Relaxed structures from a DFT study of Ir on Rh's site at the 1/2⟨110⟩ edge dislocation in Rh (Fm-3m)

They can include metastable forms and reference structures, such as a clean host or a free molecule. Learned potentials proposed many of the starting structures, and made any amorphous part.

The defect in the dipole's cell (IrRh743), relaxed in PBEsol with the first 504 atoms held:
744
Lattice="41.6992 0 0 0.0692 26.1953 2.3156 0 0 9.2623" pbc="T T T"
Rh 36.153 1.019 0.745
Rh 38.925 1.153 0.724
Rh 0.006 1.285 0.7
Rh 11.214 1.309 0.691
Rh 2.791 1.379 0.671
Rh 5.601 1.407 0.656
Rh 8.422 1.389 0.664
Rh 22.491 7.32 0.716
Rh 25.157 7.276 0.715
Rh 27.825 7.275 0.715
Rh 30.493 7.317 0.715
Rh 19.832 7.403 0.717
Rh 33.156 7.396 0.716
Rh 17.188 7.516 0.725
Rh 35.806 7.503 0.72
Rh 38.43 7.634 0.739
Rh 33.389 0.894 0.767
Rh 14.578 7.658 0.751
Rh 12.017 7.824 0.811
Rh 41.007 7.792 0.788
Rh 1.848 7.905 0.868
Rh 4.384 7.889 0.949
Rh 9.481 7.899 0.9
Rh 6.939 7.875 0.963
Rh 7.033 3.547 1.344
Rh 12.718 3.399 1.441
Rh 1.308 3.503 1.411
Rh 9.903 3.521 1.391
Rh 4.162 3.551 1.354
Rh 29.216 2.93 1.529
Rh 31.953 3.004 1.519
Rh 34.696 3.109 1.502
Rh 37.447 3.234 1.481
Rh 15.493 3.253 1.474
Rh 40.213 3.371 1.452
Rh 21.224 9.548 1.485
Rh 23.859 9.484 1.477
Rh 26.498 9.463 1.474
Rh 29.138 9.481 1.477
Rh 31.776 9.541 1.483
Rh 18.597 9.649 1.496
Rh 34.407 9.638 1.492
Rh 15.987 9.783 1.515
Rh 37.022 9.764 1.509
Rh 13.395 9.936 1.548
Rh 39.62 9.91 1.537
Rh 34.248 16.243 1.51
Rh 36.844 16.389 1.54
Rh 0.509 10.043 1.577
Rh 3.093 10.103 1.615
Rh 5.663 10.103 1.632
Rh 8.229 10.099 1.623
Rh 10.809 10.058 1.59
Rh 39.457 16.518 1.558
Rh 0.388 16.619 1.567
Rh 10.941 16.633 1.568
Rh 3.026 16.684 1.574
Rh 5.665 16.708 1.577
Rh 8.304 16.691 1.575
Rh 5.607 5.671 1.94
Rh 2.731 5.662 2.002
Rh 8.459 5.662 1.965
Rh 11.401 5.601 2.108
Rh 16.992 5.339 2.244
Rh 35.967 5.327 2.25
Rh 14.24 5.472 2.208
Rh 38.702 5.452 2.223
Rh 41.498 5.583 2.156
Rh 30.432 11.698 2.241
Rh 7.062 25.436 2.25
Rh 22.426 5.138 2.272
Rh 25.132 5.09 2.277
Rh 27.836 5.09 2.277
Rh 30.541 5.136 2.273
Rh 19.714 5.225 2.262
Rh 33.25 5.219 2.264
Rh 33.052 11.78 2.257
Rh 35.662 11.901 2.276
Rh 38.263 12.043 2.299
Rh 14.754 12.065 2.305
Rh 12.157 12.201 2.336
Rh 40.862 12.181 2.328
Rh 32.866 18.359 2.256
Rh 35.438 18.519 2.309
Rh 38.056 18.652 2.33
Rh 1.667 18.846 2.336
Rh 40.704 18.763 2.335
Rh 4.334 18.893 2.336
Rh 7.002 18.897 2.336
Rh 9.669 18.858 2.336
Rh 34.92 25 2.33
Rh 37.693 25.135 2.309
Rh 12.598 25.284 2.283
Rh 40.458 25.262 2.287
Rh 1.52 25.368 2.266
Rh 4.286 25.429 2.251
Rh 9.834 25.385 2.261
Rh 1.765 12.274 2.36
Rh 4.365 12.309 2.383
Rh 6.959 12.308 2.386
Rh 9.555 12.281 2.368
Rh 32.139 24.871 2.355
Rh 37.538 1.086 3.05
Rh 12.607 1.247 3.021
Rh 40.314 1.221 3.028
Rh 1.398 1.339 3
Rh 4.191 1.401 2.976
Rh 7.014 1.404 2.972
Rh 9.82 1.358 2.991
Rh 23.824 7.293 3.031
Rh 26.491 7.27 3.03
Rh 29.16 7.291 3.031
Rh 21.16 7.357 3.032
Rh 31.826 7.352 3.031
Rh 34.484 7.447 3.033
Rh 18.507 7.456 3.035
Rh 15.878 7.583 3.05
Rh 37.122 7.566 3.042
Rh 31.704 13.924 3.019
Rh 34.305 14.039 3.05
Rh 32.009 0.839 3.093
Rh 34.77 0.955 3.071
Rh 13.291 7.742 3.093
Rh 39.725 7.71 3.074
Rh 0.58 7.864 3.14
Rh 36.904 14.182 3.078
Rh 39.507 14.319 3.099
Rh 0.423 14.427 3.116
Rh 10.9 14.44 3.12
Rh 3.044 14.491 3.131
Rh 5.663 14.512 3.139
Rh 8.281 14.496 3.134
Rh 36.52 20.767 3.131
Rh 39.245 20.887 3.111
Rh 0.26 20.987 3.099
Rh 11.084 21.003 3.098
Rh 2.967 21.057 3.092
Rh 5.671 21.086 3.089
Rh 8.376 21.067 3.091
Rh 3.115 7.908 3.229
Rh 10.748 7.88 3.169
Rh 33.753 20.635 3.176
Rh 5.66 7.875 3.282
Rh 8.213 7.888 3.255
Rh 2.727 3.541 3.696
Rh 5.598 3.55 3.658
Rh 8.47 3.543 3.677
Rh 11.318 3.47 3.736
Rh 30.584 2.962 3.841
Rh 33.324 3.054 3.827
Rh 36.07 3.17 3.808
Rh 14.108 3.325 3.774
Rh 38.828 3.302 3.783
Rh 41.604 3.441 3.75
Rh 22.541 9.511 3.796
Rh 25.179 9.468 3.791
Rh 27.818 9.467 3.79
Rh 30.457 9.506 3.795
Rh 19.909 9.594 3.805
Rh 33.093 9.586 3.803
Rh 17.29 9.713 3.82
Rh 35.717 9.698 3.815
Rh 38.323 9.835 3.837
Rh 14.689 9.859 3.846
Rh 32.954 16.171 3.806
Rh 35.545 16.317 3.842
Rh 1.567 23.199 3.843
Rh 9.782 23.215 3.841
Rh 4.304 23.256 3.836
Rh 7.043 23.263 3.835
Rh 12.102 10.006 3.884
Rh 40.914 9.983 3.872
Rh 1.802 10.084 3.913
Rh 4.38 10.106 3.942
Rh 6.945 10.101 3.946
Rh 9.517 10.087 3.924
Rh 38.149 16.457 3.866
Rh 12.256 16.589 3.879
Rh 40.77 16.573 3.879
Rh 1.706 16.656 3.886
Rh 4.346 16.701 3.892
Rh 6.985 16.704 3.892
Rh 9.623 16.667 3.887
Rh 35.018 22.852 3.903
Rh 37.778 22.985 3.877
Rh 40.526 23.104 3.858
Rh 9.921 5.642 4.338
Rh 4.181 5.672 4.271
Rh 7.027 5.668 4.258
Rh 1.252 5.631 4.398
Rh 15.623 5.404 4.545
Rh 12.839 5.542 4.488
Rh 40.089 5.519 4.515
Rh 23.779 5.109 4.591
Rh 26.484 5.084 4.593
Rh 29.188 5.107 4.591
Rh 21.071 5.178 4.583
Rh 31.895 5.173 4.585
Rh 18.355 5.279 4.57
Rh 34.607 5.27 4.573
Rh 37.33 5.388 4.554
Rh 29.122 11.675 4.55
Rh 31.743 11.733 4.564
Rh 34.359 11.836 4.581
Rh 36.964 11.971 4.602
Rh 13.456 12.138 4.636
Rh 39.562 12.115 4.629
Rh 34.145 18.441 4.602
Rh 36.742 18.589 4.638
Rh 39.378 18.711 4.65
Rh 36.308 25.068 4.635
Rh 39.076 25.2 4.614
Rh 0.14 25.319 4.592
Rh 11.216 25.34 4.587
Rh 2.901 25.405 4.573
Rh 5.673 25.44 4.565
Rh 8.449 25.417 4.569
Rh 0.464 12.235 4.659
Rh 10.856 12.248 4.668
Rh 3.066 12.298 4.689
Rh 5.662 12.311 4.703
Rh 8.256 12.3 4.695
Rh 0.334 18.808 4.651
Rh 11.001 18.823 4.651
Rh 3 18.874 4.652
Rh 5.669 18.9 4.652
Rh 8.336 18.883 4.652
Rh 33.53 24.933 4.658
Rh 0.006 1.285 5.331
Rh 11.214 1.309 5.322
Rh 2.791 1.379 5.302
Rh 5.601 1.407 5.287
Rh 8.422 1.389 5.295
Rh 22.491 7.32 5.347
Rh 25.157 7.276 5.346
Rh 27.825 7.275 5.346
Rh 30.493 7.317 5.347
Rh 19.832 7.403 5.348
Rh 33.156 7.396 5.347
Rh 33.389 0.894 5.398
Rh 36.153 1.019 5.376
Rh 38.925 1.153 5.355
Rh 17.188 7.516 5.356
Rh 35.806 7.503 5.351
Rh 38.43 7.634 5.37
Rh 14.578 7.658 5.382
Rh 12.017 7.824 5.443
Rh 41.007 7.792 5.419
Rh 33.005 13.975 5.351
Rh 35.604 14.11 5.38
Rh 38.204 14.253 5.405
Rh 12.208 14.394 5.427
Rh 40.813 14.378 5.423
Rh 1.733 14.465 5.44
Rh 9.59 14.474 5.443
Rh 37.885 20.829 5.435
Rh 40.603 20.94 5.42
Rh 1.614 21.026 5.41
Rh 9.729 21.04 5.409
Rh 4.32 21.077 5.406
Rh 7.023 21.083 5.405
Rh 1.848 7.905 5.5
Rh 9.481 7.899 5.531
Rh 4.354 14.506 5.452
Rh 6.972 14.509 5.454
Rh 35.145 20.702 5.464
Rh 4.384 7.889 5.58
Rh 6.939 7.875 5.594
Rh 1.308 3.503 6.042
Rh 7.033 3.547 5.975
Rh 9.903 3.521 6.022
Rh 4.162 3.551 5.985
Rh 34.696 3.109 6.133
Rh 37.447 3.234 6.112
Rh 15.493 3.252 6.105
Rh 12.718 3.399 6.072
Rh 40.213 3.371 6.083
Rh 21.224 9.548 6.116
Rh 23.859 9.484 6.108
Rh 26.498 9.463 6.105
Rh 29.138 9.481 6.108
Rh 31.776 9.541 6.114
Rh 18.597 9.649 6.127
Rh 34.407 9.638 6.123
Rh 15.987 9.783 6.147
Rh 37.022 9.764 6.14
Rh 34.248 16.243 6.141
Rh 5.673 23.266 6.15
Rh 29.216 2.93 6.161
Rh 31.953 3.004 6.15
Rh 13.395 9.936 6.179
Rh 39.62 9.91 6.169
Rh 0.509 10.043 6.208
Rh 3.093 10.103 6.246
Rh 10.809 10.058 6.221
Rh 36.844 16.389 6.171
Rh 39.457 16.518 6.189
Rh 0.388 16.619 6.198
Rh 10.941 16.633 6.199
Rh 3.026 16.684 6.205
Rh 5.665 16.708 6.208
Rh 8.304 16.691 6.206
Rh 33.633 22.782 6.235
Rh 36.4 22.92 6.205
Rh 39.153 23.047 6.183
Rh 0.198 23.155 6.166
Rh 2.935 23.233 6.154
Rh 8.413 23.245 6.153
Rh 11.152 23.174 6.163
Rh 5.663 10.103 6.263
Rh 8.229 10.099 6.254
Rh 2.731 5.662 6.633
Rh 5.607 5.671 6.571
Rh 8.459 5.662 6.597
Rh 11.401 5.601 6.739
Rh 14.24 5.472 6.839
Rh 41.498 5.583 6.787
Rh 22.426 5.138 6.903
Rh 25.132 5.09 6.908
Rh 27.836 5.09 6.908
Rh 30.541 5.136 6.904
Rh 19.714 5.225 6.893
Rh 33.25 5.219 6.895
Rh 16.992 5.339 6.875
Rh 35.967 5.327 6.881
Rh 38.702 5.452 6.854
Rh 30.432 11.698 6.872
Rh 33.052 11.78 6.888
Rh 35.662 11.901 6.907
Rh 38.263 12.043 6.93
Rh 14.754 12.065 6.936
Rh 32.866 18.359 6.887
Rh 35.438 18.519 6.94
Rh 37.693 25.135 6.94
Rh 12.598 25.284 6.914
Rh 40.458 25.262 6.919
Rh 1.52 25.368 6.897
Rh 4.286 25.429 6.883
Rh 7.062 25.436 6.881
Rh 9.834 25.385 6.892
Rh 12.157 12.201 6.967
Rh 40.862 12.181 6.959
Rh 1.765 12.274 6.991
Rh 4.365 12.309 7.014
Rh 6.959 12.308 7.017
Rh 9.555 12.281 6.999
Rh 38.056 18.652 6.961
Rh 1.667 18.846 6.967
Rh 40.704 18.763 6.967
Rh 4.334 18.893 6.967
Rh 7.002 18.897 6.967
Rh 9.669 18.858 6.967
Rh 32.139 24.871 6.986
Rh 34.92 25 6.961
Rh 1.398 1.339 7.631
Rh 4.191 1.401 7.607
Rh 7.014 1.404 7.603
Rh 9.82 1.358 7.622
Rh 31.704 13.924 7.65
Rh 32.009 0.839 7.724
Rh 34.77 0.955 7.702
Rh 37.538 1.086 7.681
Rh 12.607 1.247 7.652
Rh 40.314 1.221 7.659
Rh 23.824 7.293 7.662
Rh 26.491 7.27 7.661
Rh 29.16 7.291 7.662
Rh 21.16 7.357 7.663
Rh 31.826 7.352 7.662
Rh 34.484 7.447 7.663
Rh 18.507 7.456 7.666
Rh 15.878 7.583 7.681
Rh 37.122 7.566 7.673
Rh 13.291 7.742 7.723
Rh 39.725 7.71 7.705
Rh 34.305 14.039 7.682
Rh 36.904 14.182 7.709
Rh 39.507 14.319 7.73
Rh 0.423 14.427 7.747
Rh 39.245 20.887 7.742
Rh 0.26 20.987 7.73
Rh 11.084 21.003 7.729
Rh 2.967 21.057 7.723
Rh 5.671 21.086 7.721
Rh 8.376 21.067 7.722
Rh 0.58 7.864 7.771
Rh 10.748 7.88 7.8
Rh 10.9 14.44 7.751
Rh 3.044 14.491 7.762
Rh 5.663 14.512 7.77
Rh 8.281 14.496 7.765
Rh 33.753 20.635 7.808
Rh 36.52 20.767 7.763
Rh 3.115 7.909 7.86
Rh 5.66 7.875 7.913
Rh 8.213 7.888 7.885
Rh 2.727 3.541 8.327
Rh 5.598 3.55 8.288
Rh 8.47 3.543 8.308
Rh 36.07 3.17 8.439
Rh 14.108 3.325 8.405
Rh 38.828 3.302 8.414
Rh 41.604 3.441 8.381
Rh 11.318 3.469 8.366
Rh 22.541 9.511 8.427
Rh 25.179 9.468 8.421
Rh 27.818 9.467 8.421
Rh 30.457 9.506 8.426
Rh 19.909 9.594 8.436
Rh 33.093 9.586 8.434
Rh 35.717 9.698 8.446
Rh 32.954 16.171 8.437
Rh 30.584 2.962 8.472
Rh 33.324 3.054 8.457
Rh 17.29 9.713 8.451
Rh 38.323 9.835 8.468
Rh 14.689 9.859 8.477
Rh 12.102 10.006 8.515
Rh 40.914 9.983 8.503
Rh 1.802 10.084 8.544
Rh 35.545 16.317 8.473
Rh 38.149 16.457 8.497
Rh 12.256 16.589 8.51
Rh 40.77 16.573 8.51
Rh 1.706 16.656 8.517
Rh 4.346 16.701 8.523
Rh 6.985 16.704 8.523
Rh 9.623 16.667 8.518
Rh 35.018 22.852 8.534
Rh 37.778 22.985 8.508
Rh 40.526 23.104 8.489
Rh 1.567 23.199 8.474
Rh 9.782 23.215 8.472
Rh 4.304 23.256 8.467
Rh 7.043 23.263 8.466
Rh 4.38 10.106 8.573
Rh 6.945 10.101 8.577
Rh 9.517 10.087 8.555
Rh 4.181 5.672 8.902
Rh 7.027 5.668 8.889
Rh 1.251 5.631 9.029
Rh 9.921 5.642 8.969
Rh 12.839 5.542 9.119
Rh 40.089 5.519 9.145
Rh 23.779 5.109 9.221
Rh 26.484 5.084 9.224
Rh 29.188 5.107 9.222
Rh 21.071 5.178 9.214
Rh 31.895 5.173 9.216
Rh 18.355 5.279 9.201
Rh 34.607 5.27 9.204
Rh 15.623 5.404 9.176
Rh 37.33 5.388 9.185
Rh 29.122 11.675 9.181
Rh 31.743 11.733 9.195
Rh 34.359 11.836 9.212
Rh 36.964 11.971 9.233
Rh 34.145 18.441 9.233
Rh 39.076 25.2 9.245
Rh 0.14 25.319 9.223
Rh 11.216 25.34 9.218
Rh 2.901 25.405 9.204
Rh 5.673 25.44 9.196
Rh 8.449 25.417 9.2
Rh 13.456 12.138 9.266
Rh 39.562 12.115 9.259
Rh 0.464 12.235 9.29
Rh 10.856 12.248 9.299
Rh 3.066 12.298 9.32
Rh 5.662 12.311 9.334
Rh 8.256 12.3 9.326
Rh 36.742 18.589 9.269
Rh 39.378 18.711 9.28
Rh 0.334 18.808 9.282
Rh 11.001 18.823 9.282
Rh 3 18.874 9.282
Rh 5.669 18.9 9.283
Rh 8.336 18.883 9.282
Rh 33.53 24.933 9.288
Rh 36.308 25.068 9.266
Rh 33.005 13.975 9.982
Rh 35.604 14.11 10.011
Rh 38.204 14.253 10.035
Rh 1.614 21.026 10.041
Rh 9.729 21.04 10.04
Rh 4.32 21.078 10.036
Rh 7.023 21.083 10.036
Rh 12.208 14.394 10.057
Rh 40.813 14.378 10.054
Rh 1.733 14.465 10.071
Rh 4.354 14.506 10.083
Rh 6.972 14.509 10.085
Rh 9.59 14.474 10.074
Rh 35.145 20.702 10.095
Rh 37.885 20.829 10.066
Rh 40.603 20.94 10.051
Rh 36.4 22.92 10.836
Rh 39.153 23.047 10.813
Rh 0.198 23.155 10.796
Rh 2.935 23.233 10.785
Rh 8.413 23.245 10.784
Rh 11.152 23.174 10.794
Rh 5.673 23.266 10.781
Rh 33.633 22.782 10.866
Rh 16.78 1.034 0.743
Rh 14 1.176 0.719
Rh 25.085 0.74 0.802
Rh 27.861 0.737 0.801
Rh 22.314 0.798 0.789
Rh 30.629 0.792 0.788
Rh 19.549 0.902 0.767
Rh 23.942 16.072 1.43
Rh 29.078 16.066 1.432
Rh 23.739 2.933 1.529
Rh 26.478 2.905 1.532
Rh 20.998 3.009 1.518
Rh 18.252 3.12 1.499
Rh 21.362 16.123 1.466
Rh 31.661 16.115 1.469
Rh 18.775 16.251 1.506
Rh 16.181 16.405 1.538
Rh 13.569 16.535 1.557
Rh 25.236 18.287 2.091
Rh 27.79 18.285 2.095
Rh 22.576 11.704 2.241
Rh 25.194 11.663 2.229
Rh 27.812 11.662 2.229
Rh 22.693 18.281 2.159
Rh 30.328 18.262 2.17
Rh 20.153 18.357 2.244
Rh 19.958 11.788 2.258
Rh 17.351 11.915 2.278
Rh 17.591 18.53 2.303
Rh 14.976 18.669 2.327
Rh 12.33 18.78 2.334
Rh 18.147 25.011 2.331
Rh 15.368 25.153 2.307
Rh 23.723 24.792 2.386
Rh 26.539 24.765 2.396
Rh 29.353 24.784 2.383
Rh 20.931 24.878 2.358
Rh 15.391 1.104 3.046
Rh 21.312 13.932 3.017
Rh 23.913 13.874 2.988
Rh 26.507 13.859 2.978
Rh 29.102 13.869 2.99
Rh 18.713 14.048 3.05
Rh 26.476 0.733 3.119
Rh 20.931 0.845 3.094
Rh 23.699 0.762 3.112
Rh 29.246 0.757 3.111
Rh 18.164 0.967 3.071
Rh 16.117 14.2 3.079
Rh 13.514 14.338 3.101
Rh 16.531 20.782 3.134
Rh 13.799 20.905 3.11
Rh 19.325 20.644 3.189
Ir 22.214 20.547 3.327
Rh 30.874 20.53 3.305
Rh 25.089 20.502 3.418
Rh 27.95 20.498 3.416
Rh 25.227 16.069 3.736
Rh 27.793 16.065 3.737
Rh 25.109 2.912 3.847
Rh 27.847 2.91 3.847
Rh 22.369 2.965 3.841
Rh 19.626 3.061 3.825
Rh 16.875 3.183 3.803
Rh 22.653 16.086 3.761
Rh 30.368 16.08 3.764
Rh 20.069 16.179 3.802
Rh 17.48 16.329 3.839
Rh 14.877 16.474 3.864
Rh 20.831 22.718 3.942
Rh 32.239 22.713 3.937
Rh 18.041 22.862 3.905
Rh 15.275 23.002 3.876
Rh 12.524 23.124 3.856
Rh 23.656 22.634 3.999
Rh 26.53 22.62 4.025
Rh 29.408 22.623 3.992
Rh 23.963 18.27 4.437
Rh 26.512 18.297 4.397
Rh 29.061 18.266 4.442
Rh 23.885 11.679 4.549
Rh 26.503 11.658 4.543
Rh 21.428 18.309 4.517
Rh 31.596 18.293 4.532
Rh 21.266 11.741 4.564
Rh 18.653 11.847 4.583
Rh 16.052 11.989 4.606
Rh 18.879 18.445 4.595
Rh 16.289 18.604 4.634
Rh 13.656 18.728 4.647
Rh 16.757 25.082 4.634
Rh 13.982 25.221 4.61
Rh 22.324 24.83 4.691
Rh 25.128 24.773 4.71
Rh 27.949 24.765 4.707
Rh 30.747 24.819 4.685
Rh 19.537 24.943 4.659
Rh 14 1.176 5.35
Rh 22.613 13.896 5.317
Rh 25.211 13.863 5.296
Rh 27.803 13.861 5.297
Rh 30.403 13.89 5.319
Rh 20.012 13.983 5.349
Rh 25.085 0.74 5.433
Rh 27.862 0.737 5.432
Rh 22.314 0.799 5.419
Rh 30.628 0.792 5.419
Rh 19.549 0.902 5.398
Rh 16.779 1.034 5.375
Rh 17.415 14.123 5.381
Rh 14.817 14.272 5.406
Rh 15.162 20.847 5.436
Rh 12.441 20.958 5.419
Rh 32.336 20.574 5.541
Rh 17.91 20.714 5.467
Rh 20.743 20.587 5.557
Rh 23.654 20.514 5.695
Rh 26.528 20.501 5.738
Rh 29.394 20.504 5.695
Rh 26.509 16.069 6.049
Rh 20.998 3.009 6.149
Rh 18.252 3.119 6.131
Rh 21.361 16.122 6.097
Rh 23.942 16.073 6.061
Rh 29.078 16.066 6.063
Rh 31.661 16.115 6.1
Rh 18.776 16.252 6.137
Rh 23.739 2.933 6.16
Rh 26.479 2.905 6.164
Rh 16.181 16.405 6.169
Rh 13.569 16.536 6.188
Rh 19.428 22.79 6.238
Rh 16.657 22.934 6.205
Rh 13.898 23.066 6.181
Rh 25.097 22.623 6.335
Rh 27.97 22.618 6.331
Rh 22.237 22.671 6.296
Rh 30.831 22.654 6.278
Rh 25.234 18.295 6.721
Rh 27.789 18.287 6.726
Rh 22.694 18.269 6.794
Rh 30.328 18.262 6.801
Rh 22.576 11.704 6.872
Rh 25.195 11.664 6.86
Rh 27.812 11.662 6.86
Rh 19.958 11.788 6.889
Rh 17.351 11.915 6.909
Rh 20.158 18.366 6.876
Rh 17.592 18.53 6.934
Rh 15.368 25.153 6.937
Rh 14.976 18.67 6.958
Rh 12.33 18.78 6.965
Rh 23.723 24.791 7.017
Rh 26.538 24.764 7.026
Rh 29.352 24.783 7.014
Rh 20.929 24.879 6.99
Rh 18.146 25.012 6.961
Rh 21.312 13.93 7.649
Rh 23.913 13.874 7.62
Rh 26.507 13.86 7.609
Rh 29.102 13.869 7.621
Rh 26.474 0.731 7.749
Rh 20.932 0.845 7.725
Rh 23.698 0.762 7.744
Rh 29.247 0.758 7.743
Rh 18.165 0.966 7.701
Rh 15.391 1.104 7.678
Rh 18.713 14.049 7.681
Rh 16.117 14.2 7.71
Rh 13.514 14.338 7.732
Rh 13.799 20.905 7.742
Rh 19.307 20.644 7.818
Rh 16.531 20.783 7.765
Rh 30.871 20.53 7.937
Rh 22.206 20.538 7.954
Rh 27.95 20.498 8.047
Rh 25.107 20.503 8.05
Rh 16.874 3.183 8.434
Rh 22.653 16.087 8.393
Rh 25.227 16.07 8.368
Rh 27.792 16.066 8.368
Rh 30.368 16.08 8.395
Rh 20.068 16.179 8.433
Rh 25.109 2.912 8.478
Rh 27.847 2.911 8.478
Rh 22.369 2.965 8.471
Rh 19.626 3.061 8.456
Rh 17.48 16.33 8.47
Rh 14.877 16.474 8.495
Rh 18.04 22.862 8.536
Rh 15.275 23.002 8.508
Rh 12.524 23.124 8.487
Rh 23.664 22.635 8.631
Rh 29.407 22.624 8.624
Rh 20.826 22.718 8.576
Rh 32.238 22.713 8.568
Rh 26.534 22.621 8.656
Rh 26.512 18.297 9.029
Rh 21.427 18.299 9.149
Rh 23.962 18.277 9.066
Rh 29.061 18.266 9.073
Rh 21.267 11.74 9.195
Rh 23.885 11.678 9.18
Rh 26.503 11.659 9.174
Rh 18.653 11.848 9.214
Rh 16.052 11.988 9.237
Rh 31.596 18.293 9.163
Rh 18.881 18.448 9.225
Rh 13.982 25.221 9.241
Rh 16.289 18.604 9.265
Rh 13.656 18.728 9.279
Rh 22.325 24.828 9.319
Rh 25.126 24.771 9.34
Rh 27.95 24.767 9.338
Rh 30.747 24.82 9.316
Rh 19.539 24.941 9.291
Rh 16.755 25.083 9.265
Rh 22.613 13.896 9.948
Rh 25.211 13.862 9.927
Rh 27.804 13.861 9.928
Rh 30.403 13.889 9.95
Rh 20.012 13.983 9.98
Rh 17.415 14.124 10.012
Rh 14.817 14.272 10.038
Rh 12.441 20.958 10.05
Rh 17.91 20.714 10.103
Rh 15.162 20.846 10.067
Rh 20.748 20.583 10.198
Rh 32.337 20.574 10.172
Rh 23.664 20.514 10.335
Rh 29.394 20.505 10.328
Rh 26.529 20.499 10.376
Rh 26.51 16.067 10.68
Rh 16.656 22.934 10.837
Rh 13.898 23.066 10.812
Rh 22.237 22.661 10.922
Rh 30.832 22.655 10.909
Rh 19.423 22.791 10.866
Rh 25.106 22.628 10.963
Rh 27.969 22.619 10.964
